Relaxed structures from a DFT study of SiMeCl3 adsorbed on Ir(111), with a quarter layer of O in fcc hollows (2×2)

They can include metastable forms and reference structures, such as a clean host or a free molecule. Learned potentials proposed many of the starting structures, and made any amorphous part.

A slab (CCl3H3Ir64O4Si), relaxed in r2SCAN+rVV10 with the first 32 atoms held:
76
Lattice="10.8437 0 0 -5.4218 9.3909 0 0 0 29" pbc="T T F"
Ir 0 1.565 5
Ir 2.711 1.565 5
Ir 5.422 1.565 5
Ir 8.133 1.565 5
Ir -1.355 3.913 5
Ir 1.355 3.913 5
Ir 4.066 3.913 5
Ir 6.777 3.913 5
Ir -2.711 6.261 5
Ir 0 6.261 5
Ir 2.711 6.261 5
Ir 5.422 6.261 5
Ir -4.066 8.608 5
Ir -1.355 8.608 5
Ir 1.355 8.608 5
Ir 4.066 8.608 5
Ir 1.355 0.783 7.213
Ir 4.066 0.783 7.213
Ir 6.777 0.783 7.213
Ir 9.488 0.783 7.213
Ir 0 3.13 7.213
Ir 2.711 3.13 7.213
Ir 5.422 3.13 7.213
Ir 8.133 3.13 7.213
Ir -1.355 5.478 7.213
Ir 1.355 5.478 7.213
Ir 4.066 5.478 7.213
Ir 6.777 5.478 7.213
Ir -2.711 7.826 7.213
Ir 0 7.826 7.213
Ir 2.711 7.826 7.213
Ir 5.422 7.826 7.213
Ir -1.352 2.349 9.382
Ir 1.361 2.346 9.395
Ir 6.779 2.346 9.397
Ir 4.07 2.352 9.397
Ir -2.703 4.69 9.377
Ir 0 4.691 9.38
Ir 2.721 4.69 9.39
Ir 5.42 4.69 9.397
Ir -4.062 7.046 9.38
Ir -1.351 7.041 9.398
Ir 1.36 7.045 9.381
Ir 4.071 7.04 9.394
Ir -5.414 9.387 9.379
Ir -2.712 9.386 9.38
Ir 0.008 9.387 9.377
Ir 2.712 9.387 9.382
Ir 0.052 1.593 11.633
Ir 2.642 1.591 11.627
Ir 5.489 1.588 11.624
Ir 8.078 1.597 11.635
Ir 1.344 3.833 11.62
Ir 6.792 3.843 11.624
Ir -1.353 3.913 11.559
Ir 4.064 3.915 11.616
Ir -2.653 6.293 11.633
Ir -0.066 6.298 11.631
Ir 2.773 6.309 11.62
Ir 5.365 6.307 11.626
Ir -1.355 8.541 11.633
Ir 4.068 8.549 11.63
Ir -4.064 8.607 11.56
Ir 1.357 8.606 11.558
O 4.065 0.786 12.829
O 9.487 0.781 12.844
O 1.358 5.476 12.817
O 6.772 5.478 12.829
Cl 4.271 3.772 14.227
H 0.843 4.159 14.677
Cl 3.062 6.729 15.232
C 1.353 3.989 15.624
Si 3.025 4.737 15.614
H 1.439 2.915 15.801
H 0.766 4.433 16.431
Cl 3.972 4.402 17.385

A slab (CCl3H3Ir64O4Si), relaxed in r2SCAN+rVV10 with the first 32 atoms held:
76
Lattice="10.8437 0 0 -5.4218 9.3909 0 0 0 29" pbc="T T F"
Ir 0 1.565 5
Ir 2.711 1.565 5
Ir 5.422 1.565 5
Ir 8.133 1.565 5
Ir -1.355 3.913 5
Ir 1.355 3.913 5
Ir 4.066 3.913 5
Ir 6.777 3.913 5
Ir -2.711 6.261 5
Ir 0 6.261 5
Ir 2.711 6.261 5
Ir 5.422 6.261 5
Ir -4.066 8.608 5
Ir -1.355 8.608 5
Ir 1.355 8.608 5
Ir 4.066 8.608 5
Ir 1.355 0.783 7.213
Ir 4.066 0.783 7.213
Ir 6.777 0.783 7.213
Ir 9.488 0.783 7.213
Ir 0 3.13 7.213
Ir 2.711 3.13 7.213
Ir 5.422 3.13 7.213
Ir 8.133 3.13 7.213
Ir -1.355 5.478 7.213
Ir 1.355 5.478 7.213
Ir 4.066 5.478 7.213
Ir 6.777 5.478 7.213
Ir -2.711 7.826 7.213
Ir 0 7.826 7.213
Ir 2.711 7.826 7.213
Ir 5.422 7.826 7.213
Ir 1.357 2.346 9.397
Ir 4.07 2.348 9.382
Ir 6.782 2.346 9.395
Ir -1.352 2.352 9.397
Ir -2.701 4.69 9.39
Ir -0.002 4.69 9.397
Ir 2.719 4.69 9.377
Ir 5.422 4.691 9.38
Ir -4.062 7.045 9.381
Ir -1.351 7.04 9.394
Ir 1.36 7.046 9.38
Ir 4.071 7.041 9.398
Ir -5.413 9.386 9.377
Ir -2.71 9.387 9.382
Ir 0.008 9.387 9.379
Ir 2.71 9.386 9.38
Ir 0.067 1.588 11.624
Ir 2.656 1.597 11.635
Ir 5.474 1.593 11.633
Ir 8.064 1.591 11.627
Ir 1.37 3.843 11.624
Ir 6.766 3.834 11.62
Ir -1.357 3.915 11.616
Ir 4.069 3.913 11.559
Ir -2.649 6.309 11.62
Ir -0.057 6.308 11.626
Ir 2.769 6.293 11.633
Ir 5.356 6.298 11.631
Ir -1.354 8.549 11.63
Ir 4.067 8.541 11.633
Ir -4.064 8.606 11.559
Ir 1.358 8.607 11.56
O 4.066 0.781 12.844
O 9.486 0.786 12.829
O 1.351 5.478 12.829
O 6.78 5.475 12.818
Cl -1.144 3.77 14.227
H 6.276 4.14 14.675
Cl -2.357 6.723 15.237
C 6.783 3.979 15.626
Si -2.39 4.73 15.616
H 6.869 2.907 15.813
H 6.191 4.43 16.426
Cl -1.442 4.393 17.387

A slab (CCl3H3Ir64O4Si), relaxed in r2SCAN+rVV10 with the first 32 atoms held:
76
Lattice="10.8437 0 0 -5.4218 9.3909 0 0 0 29" pbc="T T F"
Ir 0 1.565 5
Ir 2.711 1.565 5
Ir 5.422 1.565 5
Ir 8.133 1.565 5
Ir -1.355 3.913 5
Ir 1.355 3.913 5
Ir 4.066 3.913 5
Ir 6.777 3.913 5
Ir -2.711 6.261 5
Ir 0 6.261 5
Ir 2.711 6.261 5
Ir 5.422 6.261 5
Ir -4.066 8.608 5
Ir -1.355 8.608 5
Ir 1.355 8.608 5
Ir 4.066 8.608 5
Ir 1.355 0.783 7.213
Ir 4.066 0.783 7.213
Ir 6.777 0.783 7.213
Ir 9.488 0.783 7.213
Ir 0 3.13 7.213
Ir 2.711 3.13 7.213
Ir 5.422 3.13 7.213
Ir 8.133 3.13 7.213
Ir -1.355 5.478 7.213
Ir 1.355 5.478 7.213
Ir 4.066 5.478 7.213
Ir 6.777 5.478 7.213
Ir -2.711 7.826 7.213
Ir 0 7.826 7.213
Ir 2.711 7.826 7.213
Ir 5.422 7.826 7.213
Ir 1.36 2.345 9.398
Ir 4.071 2.35 9.38
Ir 6.781 2.344 9.396
Ir -1.351 2.35 9.379
Ir -2.703 4.691 9.38
Ir -0.001 4.691 9.38
Ir 2.72 4.691 9.377
Ir 5.423 4.692 9.382
Ir -4.063 7.044 9.381
Ir -1.351 7.042 9.394
Ir 1.359 7.047 9.396
Ir 4.069 7.042 9.396
Ir -5.414 9.386 9.377
Ir -2.71 9.386 9.381
Ir 0.011 9.385 9.392
Ir 2.709 9.386 9.397
Ir 0.059 1.597 11.633
Ir 2.651 1.599 11.634
Ir 5.477 1.613 11.625
Ir 8.076 1.612 11.625
Ir 1.357 3.84 11.63
Ir -1.352 3.912 11.56
Ir 4.067 3.912 11.559
Ir 6.778 3.852 11.632
Ir -2.658 6.29 11.631
Ir -0.072 6.291 11.62
Ir 2.784 6.289 11.618
Ir 5.37 6.292 11.635
Ir -1.368 8.536 11.627
Ir 4.081 8.539 11.626
Ir -4.064 8.608 11.558
Ir 1.357 8.603 11.617
O 4.07 0.779 12.827
O 9.486 0.781 12.829
O 1.356 5.481 12.818
O 6.78 5.478 12.844
Cl 1.369 8.861 14.224
H 2.813 5.717 14.645
Cl -0.523 6.305 15.267
C 2.716 6.245 15.593
Si 1.214 7.294 15.612
H 3.597 6.872 15.749
H 2.654 5.517 16.404
Cl 1.053 8.279 17.388

A slab (CCl3H3Ir64O4Si), relaxed in r2SCAN+rVV10 with the first 32 atoms held:
76
Lattice="10.8437 0 0 -5.4218 9.3909 0 0 0 29" pbc="T T F"
Ir 0 1.565 5
Ir 2.711 1.565 5
Ir 5.422 1.565 5
Ir 8.133 1.565 5
Ir -1.355 3.913 5
Ir 1.355 3.913 5
Ir 4.066 3.913 5
Ir 6.777 3.913 5
Ir -2.711 6.261 5
Ir 0 6.261 5
Ir 2.711 6.261 5
Ir 5.422 6.261 5
Ir -4.066 8.608 5
Ir -1.355 8.608 5
Ir 1.355 8.608 5
Ir 4.066 8.608 5
Ir 1.355 0.783 7.213
Ir 4.066 0.783 7.213
Ir 6.777 0.783 7.213
Ir 9.488 0.783 7.213
Ir 0 3.13 7.213
Ir 2.711 3.13 7.213
Ir 5.422 3.13 7.213
Ir 8.133 3.13 7.213
Ir -1.355 5.478 7.213
Ir 1.355 5.478 7.213
Ir 4.066 5.478 7.213
Ir 6.777 5.478 7.213
Ir -2.711 7.826 7.213
Ir 0 7.826 7.213
Ir 2.711 7.826 7.213
Ir 5.422 7.826 7.213
Ir 0.017 0.004 9.423
Ir 8.137 0 9.375
Ir 1.347 2.341 9.432
Ir 4.062 2.347 9.373
Ir -1.341 2.364 9.434
Ir 6.773 2.354 9.396
Ir -2.698 4.688 9.397
Ir -0.008 4.687 9.405
Ir 2.71 4.684 9.374
Ir 5.422 4.69 9.373
Ir -4.06 7.043 9.393
Ir -1.351 7.04 9.39
Ir 1.356 7.039 9.374
Ir 4.07 7.029 9.39
Ir -2.716 9.388 9.399
Ir 0.004 9.386 9.372
Ir 8.094 1.557 11.537
Ir 4.039 8.576 11.534
Ir 0.002 1.559 11.6
Ir 2.704 1.604 11.618
Ir 5.464 1.591 11.627
Ir -1.361 3.908 11.639
Ir 1.39 3.89 11.611
Ir 4.07 3.912 11.561
Ir 6.748 3.851 11.62
Ir -2.646 6.309 11.611
Ir -0.027 6.309 11.621
Ir 2.751 6.273 11.63
Ir 5.349 6.278 11.617
Ir -4.075 8.609 11.624
Ir -1.326 8.554 11.621
Ir 1.399 8.629 11.555
O 6.78 5.499 12.816
O 4.086 0.755 12.858
O 1.352 5.495 12.869
O -0.282 1.386 13.578
Cl -1.443 4.119 13.928
Cl -3.914 8.465 14.125
Si 0.641 0.934 14.778
Cl 2.218 2.182 15.141
H 4.362 9.228 16.126
C -0.272 0.565 16.324
H -0.73 1.486 16.69
H 0.392 0.175 17.096

A slab (CCl3H3Ir64O4Si), relaxed in r2SCAN+rVV10 with the first 32 atoms held:
76
Lattice="10.8437 0 0 -5.4218 9.3909 0 0 0 29" pbc="T T F"
Ir 0 1.565 5
Ir 2.711 1.565 5
Ir 5.422 1.565 5
Ir 8.133 1.565 5
Ir -1.355 3.913 5
Ir 1.355 3.913 5
Ir 4.066 3.913 5
Ir 6.777 3.913 5
Ir -2.711 6.261 5
Ir 0 6.261 5
Ir 2.711 6.261 5
Ir 5.422 6.261 5
Ir -4.066 8.608 5
Ir -1.355 8.608 5
Ir 1.355 8.608 5
Ir 4.066 8.608 5
Ir 1.355 0.783 7.213
Ir 4.066 0.783 7.213
Ir 6.777 0.783 7.213
Ir 9.488 0.783 7.213
Ir 0 3.13 7.213
Ir 2.711 3.13 7.213
Ir 5.422 3.13 7.213
Ir 8.133 3.13 7.213
Ir -1.355 5.478 7.213
Ir 1.355 5.478 7.213
Ir 4.066 5.478 7.213
Ir 6.777 5.478 7.213
Ir -2.711 7.826 7.213
Ir 0 7.826 7.213
Ir 2.711 7.826 7.213
Ir 5.422 7.826 7.213
Ir 8.136 0.002 9.368
Ir 1.359 2.347 9.398
Ir 4.071 2.347 9.378
Ir -1.35 2.354 9.404
Ir 6.786 2.351 9.424
Ir -0.004 4.69 9.4
Ir 2.715 4.689 9.373
Ir 5.43 4.681 9.401
Ir -4.061 7.041 9.383
Ir -1.347 7.04 9.407
Ir 1.358 7.042 9.372
Ir 4.059 7.044 9.399
Ir -5.399 9.38 9.405
Ir -2.712 9.388 9.386
Ir 0.004 9.385 9.366
Ir -2.703 4.699 9.456
Ir 4.075 3.919 11.549
Ir 5.367 6.264 11.527
Ir 0.068 1.584 11.627
Ir 2.674 1.598 11.637
Ir 5.45 1.563 11.61
Ir 8.095 1.552 11.615
Ir -1.364 3.919 11.633
Ir 1.369 3.853 11.631
Ir 6.756 3.892 11.601
Ir -2.71 6.284 11.578
Ir -0.011 6.3 11.616
Ir 2.742 6.285 11.627
Ir -4.073 8.575 11.591
Ir -1.29 8.599 11.586
Ir 1.367 8.607 11.559
Ir 4.049 8.558 11.619
O 4.06 0.793 12.879
O 9.516 0.781 12.855
O 1.355 5.457 12.868
O 6.591 4.071 13.612
Cl -3.413 7.403 13.638
Cl -1.273 3.905 14.13
Si 7.54 3.6 14.788
Cl 7.4 1.601 15.197
H 7.536 5.638 16.12
C 7.38 4.58 16.332
H 6.375 4.448 16.738
H 8.102 4.253 17.081

A slab (CCl3H3Ir64O4Si), relaxed in rev-vdW-DF2 with the first 32 atoms held:
76
Lattice="10.9141 0 0 -5.4571 9.4519 0 0 0 29.1885" pbc="T T F"
Ir 0 1.575 5.033
Ir 2.729 1.575 5.033
Ir 5.457 1.575 5.033
Ir 8.186 1.575 5.033
Ir -1.364 3.938 5.033
Ir 1.364 3.938 5.033
Ir 4.092 3.938 5.033
Ir 6.821 3.938 5.033
Ir -2.729 6.302 5.033
Ir 0 6.302 5.033
Ir 2.729 6.302 5.033
Ir 5.457 6.302 5.033
Ir -4.092 8.664 5.033
Ir -1.364 8.664 5.033
Ir 1.364 8.664 5.033
Ir 4.092 8.664 5.033
Ir 1.364 0.788 7.26
Ir 4.092 0.788 7.26
Ir 6.821 0.788 7.26
Ir 9.55 0.788 7.26
Ir 0 3.15 7.26
Ir 2.729 3.15 7.26
Ir 5.457 3.15 7.26
Ir 8.186 3.15 7.26
Ir -1.364 5.514 7.26
Ir 1.364 5.514 7.26
Ir 4.092 5.514 7.26
Ir 6.821 5.514 7.26
Ir -2.729 7.877 7.26
Ir 0 7.877 7.26
Ir 2.729 7.877 7.26
Ir 5.457 7.877 7.26
Ir 4.096 2.363 9.444
Ir -2.72 4.721 9.45
Ir 2.735 4.722 9.439
Ir 5.457 4.722 9.442
Ir -4.089 7.09 9.442
Ir 1.368 7.091 9.442
Ir -5.451 9.448 9.439
Ir -2.727 9.449 9.444
Ir 0.006 9.449 9.441
Ir 2.728 9.448 9.442
Ir -1.361 2.367 9.457
Ir 1.366 2.362 9.464
Ir 6.825 2.361 9.462
Ir -0.003 4.721 9.457
Ir -1.361 7.086 9.462
Ir 4.097 7.087 9.465
Ir 4.095 3.938 11.633
Ir -4.091 8.662 11.633
Ir 1.366 8.663 11.634
Ir 0.061 1.596 11.697
Ir 2.677 1.605 11.708
Ir 5.506 1.602 11.706
Ir 8.122 1.599 11.701
Ir -1.366 3.941 11.687
Ir 1.377 3.875 11.697
Ir 6.811 3.868 11.692
Ir -2.674 6.345 11.693
Ir -0.052 6.344 11.7
Ir 2.781 6.332 11.706
Ir 5.397 6.335 11.705
Ir -1.364 8.608 11.703
Ir 4.093 8.602 11.706
O 4.093 0.786 12.936
O 9.548 0.79 12.924
O 1.36 5.513 12.924
O 6.824 5.511 12.916
Cl -1.138 3.789 14.353
H 6.337 4.179 14.813
Cl -2.358 6.746 15.403
C 6.843 3.988 15.769
Si -2.386 4.737 15.768
H 6.924 2.904 15.93
H 6.252 4.429 16.584
Cl -1.427 4.383 17.546

A slab (CCl3H3Ir64O4Si), relaxed in vdW-DF2 with the first 32 atoms held:
76
Lattice="11.2731 0 0 -5.6365 9.7628 0 0 0 30.1484" pbc="T T F"
Ir 0 1.627 5.198
Ir 2.818 1.627 5.198
Ir 5.637 1.627 5.198
Ir 8.455 1.627 5.198
Ir -1.409 4.068 5.198
Ir 1.409 4.068 5.198
Ir 4.227 4.068 5.198
Ir 7.045 4.068 5.198
Ir -2.818 6.509 5.198
Ir 0 6.509 5.198
Ir 2.818 6.509 5.198
Ir 5.637 6.509 5.198
Ir -4.227 8.949 5.198
Ir -1.409 8.949 5.198
Ir 1.409 8.949 5.198
Ir 4.227 8.949 5.198
Ir 1.409 0.814 7.499
Ir 4.227 0.814 7.499
Ir 7.045 0.814 7.499
Ir 9.864 0.814 7.499
Ir 0 3.254 7.499
Ir 2.818 3.254 7.499
Ir 5.637 3.254 7.499
Ir 8.455 3.254 7.499
Ir -1.409 5.695 7.499
Ir 1.409 5.695 7.499
Ir 4.227 5.695 7.499
Ir 7.045 5.695 7.499
Ir -2.818 8.136 7.499
Ir 0 8.136 7.499
Ir 2.818 8.136 7.499
Ir 5.637 8.136 7.499
Ir -1.407 2.442 9.75
Ir 4.229 2.441 9.746
Ir -2.81 4.877 9.743
Ir 2.826 4.877 9.74
Ir 5.636 4.879 9.745
Ir -4.225 7.323 9.745
Ir 1.412 7.323 9.745
Ir -5.629 9.758 9.74
Ir -2.818 9.761 9.745
Ir 0.008 9.759 9.74
Ir 2.819 9.76 9.745
Ir 1.409 2.441 9.769
Ir 7.046 2.44 9.767
Ir 0 4.879 9.75
Ir -1.408 7.322 9.765
Ir 4.228 7.322 9.77
Ir -1.409 4.068 12.017
Ir 4.23 4.067 12.005
Ir -4.226 8.947 12.005
Ir 1.412 8.947 12.005
Ir 0.098 1.679 12.108
Ir 2.721 1.683 12.115
Ir 5.724 1.677 12.113
Ir 8.348 1.682 12.11
Ir 1.414 3.957 12.109
Ir 7.04 3.953 12.102
Ir -2.723 6.569 12.101
Ir -0.101 6.573 12.108
Ir 2.911 6.563 12.113
Ir 5.532 6.568 12.113
Ir -1.41 8.847 12.109
Ir 4.227 8.841 12.113
O 9.861 0.819 13.24
O 1.402 5.695 13.239
O 7.047 5.693 13.237
O 4.225 0.813 13.255
Cl -1.259 3.876 15.3
H 6.688 4.783 15.451
Cl -2.119 7.09 15.887
C 7.071 4.651 16.464
Si -2.406 5.135 16.524
H 6.957 3.606 16.762
H 6.498 5.28 17.148
Cl -1.65 4.957 18.446

A slab (CCl3H3Ir64O4Si), relaxed in rev-vdW-DF2 with the first 32 atoms held:
76
Lattice="10.9141 0 0 -5.4571 9.4519 0 0 0 29.1885" pbc="T T F"
Ir 0 1.575 5.033
Ir 2.729 1.575 5.033
Ir 5.457 1.575 5.033
Ir 8.186 1.575 5.033
Ir -1.364 3.938 5.033
Ir 1.364 3.938 5.033
Ir 4.092 3.938 5.033
Ir 6.821 3.938 5.033
Ir -2.729 6.302 5.033
Ir 0 6.302 5.033
Ir 2.729 6.302 5.033
Ir 5.457 6.302 5.033
Ir -4.092 8.664 5.033
Ir -1.364 8.664 5.033
Ir 1.364 8.664 5.033
Ir 4.092 8.664 5.033
Ir 1.364 0.788 7.26
Ir 4.092 0.788 7.26
Ir 6.821 0.788 7.26
Ir 9.55 0.788 7.26
Ir 0 3.15 7.26
Ir 2.729 3.15 7.26
Ir 5.457 3.15 7.26
Ir 8.186 3.15 7.26
Ir -1.364 5.514 7.26
Ir 1.364 5.514 7.26
Ir 4.092 5.514 7.26
Ir 6.821 5.514 7.26
Ir -2.729 7.877 7.26
Ir 0 7.877 7.26
Ir 2.729 7.877 7.26
Ir 5.457 7.877 7.26
Ir 0 0.001 9.441
Ir 4.094 2.362 9.431
Ir 2.731 4.722 9.431
Ir 5.465 4.72 9.429
Ir 1.365 7.088 9.436
Ir 0.004 9.45 9.438
Ir 8.181 0.009 9.46
Ir -1.357 2.363 9.526
Ir 1.366 2.367 9.478
Ir 6.834 2.364 9.495
Ir -2.716 4.722 9.456
Ir -0.004 4.721 9.459
Ir -4.088 7.108 9.47
Ir -1.361 7.087 9.466
Ir 4.095 7.074 9.462
Ir -2.733 9.447 9.45
Ir 4.1 3.943 11.632
Ir 4.062 8.613 11.604
Ir 1.38 8.662 11.622
Ir 0.024 1.57 11.658
Ir 2.753 1.625 11.662
Ir 5.47 1.593 11.681
Ir 8.166 1.563 11.683
Ir -1.359 3.93 11.705
Ir 1.4 3.916 11.681
Ir 6.79 3.922 11.675
Ir -2.686 6.344 11.698
Ir -0.044 6.341 11.705
Ir 2.765 6.305 11.703
Ir 5.413 6.305 11.69
Ir -1.353 8.621 11.705
Ir -4.128 8.67 11.669
O 4.102 0.77 12.971
O 1.348 5.524 12.961
O 6.834 5.531 12.961
Cl 0.615 0.353 13.711
O 8.183 1.368 13.705
Cl -1.305 4.029 14.201
H 6.238 3.78 14.7
Si 8.292 2.435 14.889
C 6.742 3.228 15.506
H 6.067 2.44 15.874
H 6.963 3.921 16.33
Cl 9.343 1.63 16.462

A slab (CCl3H3Ir64O4Si), relaxed in vdW-DF2 with the first 32 atoms held:
76
Lattice="11.2731 0 0 -5.6365 9.7628 0 0 0 30.1484" pbc="T T F"
Ir 0 1.627 5.198
Ir 2.818 1.627 5.198
Ir 5.637 1.627 5.198
Ir 8.455 1.627 5.198
Ir -1.409 4.068 5.198
Ir 1.409 4.068 5.198
Ir 4.227 4.068 5.198
Ir 7.045 4.068 5.198
Ir -2.818 6.509 5.198
Ir 0 6.509 5.198
Ir 2.818 6.509 5.198
Ir 5.637 6.509 5.198
Ir -4.227 8.949 5.198
Ir -1.409 8.949 5.198
Ir 1.409 8.949 5.198
Ir 4.227 8.949 5.198
Ir 1.409 0.814 7.499
Ir 4.227 0.814 7.499
Ir 7.045 0.814 7.499
Ir 9.864 0.814 7.499
Ir 0 3.254 7.499
Ir 2.818 3.254 7.499
Ir 5.637 3.254 7.499
Ir 8.455 3.254 7.499
Ir -1.409 5.695 7.499
Ir 1.409 5.695 7.499
Ir 4.227 5.695 7.499
Ir 7.045 5.695 7.499
Ir -2.818 8.136 7.499
Ir 0 8.136 7.499
Ir 2.818 8.136 7.499
Ir 5.637 8.136 7.499
Ir 5.642 -0.001 9.737
Ir 4.227 2.441 9.73
Ir 2.822 4.877 9.73
Ir 5.648 4.876 9.729
Ir 1.407 7.321 9.738
Ir -5.633 9.762 9.739
Ir 8.446 0.014 9.761
Ir -1.399 2.439 9.839
Ir 1.411 2.448 9.78
Ir 7.061 2.442 9.798
Ir -2.805 4.877 9.759
Ir -0.004 4.88 9.763
Ir -4.221 7.345 9.783
Ir -1.409 7.322 9.773
Ir 4.226 7.303 9.764
Ir -2.821 9.759 9.752
Ir 0.029 1.623 12.031
Ir 4.236 4.081 12.006
Ir 4.185 8.892 11.973
Ir -4.274 8.953 12.043
Ir 1.428 8.95 11.994
Ir 8.434 1.622 12.073
Ir 2.821 1.715 12.053
Ir 5.686 1.674 12.085
Ir 1.452 3.996 12.084
Ir 7.006 3.997 12.072
Ir -1.395 4.059 12.074
Ir 2.891 6.538 12.11
Ir 5.534 6.546 12.1
Ir -2.728 6.581 12.111
Ir -0.091 6.582 12.117
Ir -1.4 8.873 12.117
O 4.24 0.798 13.308
O 1.38 5.708 13.283
O 7.058 5.71 13.268
Cl 0.694 0.366 14.198
O 8.458 1.449 14.152
Cl -1.342 4.105 14.769
H 6.609 3.905 15.28
Si 8.606 2.458 15.392
C 7.055 3.263 16.042
H 6.335 2.487 16.315
Cl 9.645 1.543 16.941
H 7.276 3.865 16.925

A slab (Ir64O4), relaxed in r2SCAN+rVV10 with the first 32 atoms held:
68
Lattice="10.8437 0 0 -5.4218 9.3909 0 0 0 25" pbc="T T F"
Ir 0 1.565 5
Ir 2.711 1.565 5
Ir 5.422 1.565 5
Ir 8.133 1.565 5
Ir -1.355 3.913 5
Ir 1.355 3.913 5
Ir 4.066 3.913 5
Ir 6.777 3.913 5
Ir -2.711 6.261 5
Ir 0 6.261 5
Ir 2.711 6.261 5
Ir 5.422 6.261 5
Ir -4.066 8.608 5
Ir -1.355 8.608 5
Ir 1.355 8.608 5
Ir 4.066 8.608 5
Ir 1.355 0.783 7.213
Ir 4.066 0.783 7.213
Ir 6.777 0.783 7.213
Ir 9.488 0.783 7.213
Ir 0 3.13 7.213
Ir 2.711 3.13 7.213
Ir 5.422 3.13 7.213
Ir 8.133 3.13 7.213
Ir -1.355 5.478 7.213
Ir 1.355 5.478 7.213
Ir 4.066 5.478 7.213
Ir 6.777 5.478 7.213
Ir -2.711 7.826 7.213
Ir 0 7.826 7.213
Ir 2.711 7.826 7.213
Ir 5.422 7.826 7.213
Ir 4.083 2.337 9.409
Ir 9.474 2.345 9.402
Ir 1.371 2.356 9.4
Ir 6.768 2.353 9.413
Ir -2.704 4.695 9.379
Ir 0.006 4.694 9.38
Ir 2.717 4.693 9.379
Ir 5.425 4.694 9.381
Ir -4.061 7.045 9.382
Ir -1.35 7.042 9.402
Ir 4.067 7.029 9.405
Ir 1.358 7.058 9.407
Ir -5.414 9.386 9.379
Ir -2.708 9.384 9.382
Ir 0.005 9.385 9.373
Ir 2.711 9.385 9.375
Ir 0.004 1.581 11.551
Ir 2.645 1.602 11.629
Ir 8.179 1.574 11.614
Ir -1.356 3.869 11.556
Ir 1.366 3.869 11.628
Ir 4.07 3.916 11.565
Ir 6.783 3.93 11.614
Ir -2.662 6.285 11.634
Ir -0.053 6.303 11.63
Ir 2.754 6.285 11.62
Ir 5.38 6.283 11.638
Ir -1.388 8.534 11.634
Ir -4.105 8.637 11.559
Ir 1.385 8.625 11.617
Ir 4.104 8.576 11.552
Ir 5.451 1.64 11.688
O 4.004 0.74 12.851
O 6.864 0.767 12.926
O 1.344 5.484 12.857
O 6.793 5.51 12.886
